Relaxed structures: Pnma Cd2GeAs4(100) on P-3m1 SrMg2As2(0001)

1 cell of Cd2GeAs4(100) on 6 of SrMg2As2(0001), with [010] along [1-100]; the film is strained by +3.7% and +2.8% in the plane and −2.2% along its normal. The learned potential PET-MAD placed the film on the substrate, for up to three pairs of terminations. DFT then relaxed up to 6 Å on each side of the interface, with the rest of the substrate held and the rest of the film rigid, and the same atoms of each slab alone.

The interface (92 As, 28 Cd, 14 Ge, 36 Mg and 18 Sr atoms), relaxed in r2SCAN+rVV10:
188
Lattice="0 7.6245 0 -13.2059 0 0 0 0 60.48" pbc="T T F"
Mg -11.009 1.274 7.702
Mg -6.607 1.274 7.702
Mg -2.205 1.274 7.702
Mg -8.808 5.087 7.702
Mg -4.406 5.087 7.702
Mg -0.004 5.087 7.702
As -8.807 2.544 8.288
As -4.405 2.544 8.288
As -0.003 2.544 8.288
As -11.008 6.356 8.288
As -6.606 6.356 8.288
As -2.204 6.356 8.288
Sr -8.803 0.004 10.299
Sr -4.401 0.004 10.299
Sr 0.001 0.004 10.299
Sr -11.004 3.816 10.299
Sr -6.602 3.816 10.299
Sr -2.2 3.816 10.299
As -11.005 1.271 12.218
As -6.603 1.271 12.218
As -2.201 1.271 12.218
As -8.804 5.083 12.218
As -4.402 5.083 12.218
As 0 5.083 12.218
Mg -8.804 2.542 13.024
Mg -4.402 2.542 13.024
Mg 0 2.542 13.024
Mg -11.005 6.354 13.024
Mg -6.603 6.354 13.024
Mg -2.201 6.354 13.024
Mg -11.005 1.271 14.923
Mg -6.603 1.271 14.923
Mg -2.201 1.271 14.923
Mg -8.804 5.083 14.923
Mg -4.402 5.083 14.923
Mg 0 5.083 14.923
As -8.804 2.542 15.729
As -4.402 2.542 15.729
As 0 2.542 15.729
As -11.005 6.354 15.729
As -6.603 6.354 15.729
As -2.201 6.354 15.729
Sr -8.804 0 17.668
Sr -4.402 0 17.668
Sr 0 0 17.668
Sr -11.005 3.812 17.668
Sr -6.603 3.812 17.668
Sr -2.201 3.812 17.668
As -11.005 1.271 19.606
As -6.603 1.271 19.606
As -2.201 1.271 19.606
As -8.804 5.083 19.606
As -4.402 5.083 19.606
As 0 5.083 19.606
Mg -8.804 2.542 20.413
Mg -4.402 2.542 20.413
Mg 0 2.542 20.413
Mg -11.005 6.354 20.413
Mg -6.603 6.354 20.413
Mg -2.201 6.354 20.413
Mg -11.005 1.271 22.311
Mg -6.603 1.271 22.311
Mg -2.201 1.271 22.311
Mg -8.804 5.083 22.311
Mg -4.402 5.083 22.311
Mg 0 5.083 22.311
As -8.823 2.547 23.106
As -13.201 2.553 23.142
As -4.392 2.56 23.114
As -6.593 6.347 23.095
As -2.195 6.346 23.129
As -11.017 6.357 23.119
Sr -4.397 0.027 24.992
Sr -6.641 3.824 25.027
Sr -8.786 7.614 25.01
Sr -13.198 0.009 25.072
Sr -2.196 3.838 25.1
Sr -10.998 3.861 25.084
As -6.598 1.256 26.703
As -2.152 1.314 26.842
As -8.825 5.099 26.901
As -10.911 1.352 27.076
As -4.494 5.053 27.32
As -0.052 5.193 27.286
Mg -4.44 2.333 27.685
Mg -8.536 2.638 27.807
Mg -10.89 6.358 27.812
Mg -6.78 6.5 27.805
Mg -2.347 6.544 27.836
Mg -0.054 2.553 27.857
As -11.392 0.899 29.628
Ge -4.293 4.838 29.916
Cd -0.192 6.489 29.854
As -4.222 1.074 30.013
As -7.512 2.929 30.317
As -7.538 6.691 30.333
As -2.848 6.762 30.764
Cd -0.319 2.137 30.916
As -2.9 2.932 30.934
Ge -6.326 0.993 31.332
Cd -10.038 2.866 31.289
As -12.201 4.613 31.284
Cd -10.107 6.533 31.267
As -6.367 4.819 31.405
As -12.813 1.053 33.436
As -5.568 0.981 33.628
Cd -3.458 2.864 33.562
Ge -12.768 4.827 33.644
Cd -3.349 6.891 33.551
As -9.457 3 33.906
As -9.509 6.657 33.88
As -0.862 2.873 34.499
As -0.796 6.828 34.518
Ge -10.705 1.037 34.769
Cd -6.824 3.058 34.804
As -4.703 4.889 34.823
Cd -6.918 6.609 34.823
As -10.699 4.823 35.017
As -4.094 1.008 36.926
As -11.308 1.072 37.122
Cd -0.314 2.796 37.126
Cd -0.226 6.865 37.142
Ge -4.1 4.847 37.176
As -7.401 3.014 37.425
As -7.462 6.679 37.447
As -2.893 2.853 38.047
As -2.829 6.813 38.039
Ge -6.188 1.021 38.302
Cd -10.071 6.631 38.349
Cd -9.976 3.067 38.355
As -12.191 4.799 38.359
As -6.197 4.854 38.549
As -12.802 1.045 40.467
As -5.59 0.986 40.657
Cd -3.471 2.822 40.667
Ge -12.791 4.833 40.713
Cd -3.374 6.889 40.661
As -9.432 3.003 40.98
As -9.494 6.667 40.973
As -0.862 2.873 41.57
As -0.796 6.828 41.589
Ge -10.705 1.037 41.84
Cd -6.824 3.058 41.874
As -4.703 4.889 41.893
Cd -6.918 6.609 41.893
As -10.699 4.823 42.088
As -4.094 1.008 43.997
As -11.308 1.072 44.193
Cd -0.314 2.796 44.196
Ge -4.1 4.847 44.246
Cd -0.226 6.865 44.213
As -7.401 3.014 44.495
As -7.462 6.679 44.518
As -2.893 2.853 45.118
As -2.829 6.813 45.11
Ge -6.188 1.021 45.373
Cd -9.976 3.067 45.426
As -12.191 4.799 45.429
Cd -10.071 6.631 45.42
As -6.197 4.854 45.62
As -12.802 1.045 47.537
As -5.59 0.986 47.728
Cd -3.471 2.822 47.738
Cd -3.374 6.889 47.732
Ge -12.791 4.833 47.784
As -9.494 6.667 48.043
As -9.432 3.003 48.051
As -0.841 2.879 48.65
As -0.795 6.817 48.663
Ge -10.74 1.037 48.917
Cd -6.811 3.069 48.955
As -4.681 4.87 48.972
Cd -6.882 6.58 48.951
As -10.678 4.822 49.112
As -11.386 1.04 51.241
As -3.979 1.027 51.183
Cd -0.263 3.071 51.304
Ge -4.032 4.849 51.345
Cd -0.258 6.62 51.322
As -7.42 3.005 51.536
As -7.425 6.699 51.542
Cd -10.083 3.288 51.923
Cd -10.085 6.416 51.938
As -2.839 2.89 52.276
As -2.832 6.799 52.282
Ge -6.187 1.041 52.569
As -6.204 4.849 52.626
As -12.087 4.843 52.837

The strained slab of Pnma Cd2GeAs4(100) alone (56 As, 28 Cd and 14 Ge atoms), relaxed in r2SCAN+rVV10:
98
Lattice="0 7.6245 0 -13.2059 0 0 0 0 38.4" pbc="T T F"
As -11.412 1.143 7.547
As -4.087 1.139 7.791
Ge -4.016 4.958 7.881
As -7.508 3.086 8.269
As -7.512 6.823 8.267
Cd -0.215 7.25 8.545
Cd -0.222 2.648 8.553
As -2.872 2.97 8.917
As -2.861 6.94 8.919
Ge -6.217 1.141 9.135
Cd -10.136 2.89 9.165
As -12.194 4.948 9.216
As -6.315 4.956 9.17
Cd -10.139 7.012 9.153
As -12.845 1.167 11.359
As -5.626 1.119 11.507
Cd -3.484 2.909 11.527
Ge -12.795 4.953 11.546
Cd -3.411 7.057 11.541
As -9.48 3.133 11.805
As -9.525 6.774 11.801
As -0.886 2.99 12.419
As -0.82 6.946 12.438
Ge -10.729 1.154 12.689
Cd -6.848 3.176 12.723
As -4.726 5.006 12.742
Cd -6.942 6.726 12.742
As -10.723 4.94 12.937
As -4.118 1.126 14.846
As -11.332 1.189 15.042
Cd -0.338 2.913 15.045
Ge -4.124 4.964 15.095
Cd -0.25 6.982 15.062
As -7.425 3.131 15.344
As -7.486 6.796 15.367
As -2.917 2.971 15.967
As -2.853 6.93 15.959
Ge -6.212 1.138 16.222
Cd -10 3.185 16.275
As -12.215 4.916 16.278
Cd -10.095 6.748 16.269
As -6.221 4.971 16.469
As -12.826 1.162 18.386
As -5.614 1.103 18.577
Cd -3.495 2.94 18.587
Ge -12.815 4.95 18.633
Cd -3.398 7.006 18.581
As -9.456 3.121 18.9
As -9.518 6.785 18.892
As -0.886 2.99 19.489
As -0.82 6.946 19.508
Ge -10.729 1.154 19.76
Cd -6.848 3.176 19.794
As -4.726 5.006 19.813
Cd -6.942 6.726 19.813
As -10.723 4.94 20.008
As -4.118 1.126 21.916
As -11.332 1.189 22.113
Cd -0.338 2.913 22.116
Cd -0.25 6.982 22.132
Ge -4.124 4.964 22.166
As -7.425 3.131 22.415
As -7.486 6.796 22.437
As -2.917 2.971 23.037
As -2.853 6.93 23.029
Ge -6.212 1.138 23.292
Cd -10 3.185 23.346
As -12.215 4.916 23.349
Cd -10.095 6.748 23.339
As -6.221 4.971 23.54
As -12.826 1.162 25.457
As -5.614 1.103 25.647
Cd -3.495 2.94 25.658
Ge -12.815 4.95 25.704
Cd -3.398 7.006 25.652
As -9.456 3.121 25.97
As -9.518 6.785 25.963
As -0.865 2.996 26.57
As -0.819 6.934 26.583
Ge -10.764 1.155 26.836
Cd -6.835 3.186 26.874
As -4.705 4.987 26.892
Cd -6.906 6.698 26.871
As -10.702 4.939 27.031
As -4.003 1.145 29.102
As -11.41 1.157 29.161
Cd -0.287 3.189 29.224
Cd -0.281 6.737 29.241
Ge -4.056 4.966 29.264
As -7.444 3.123 29.456
As -7.449 6.816 29.462
Cd -10.107 3.406 29.843
Cd -10.109 6.533 29.858
As -2.863 3.007 30.195
As -2.856 6.916 30.202
Ge -6.211 1.159 30.489
As -6.228 4.966 30.546
As -12.111 4.961 30.756
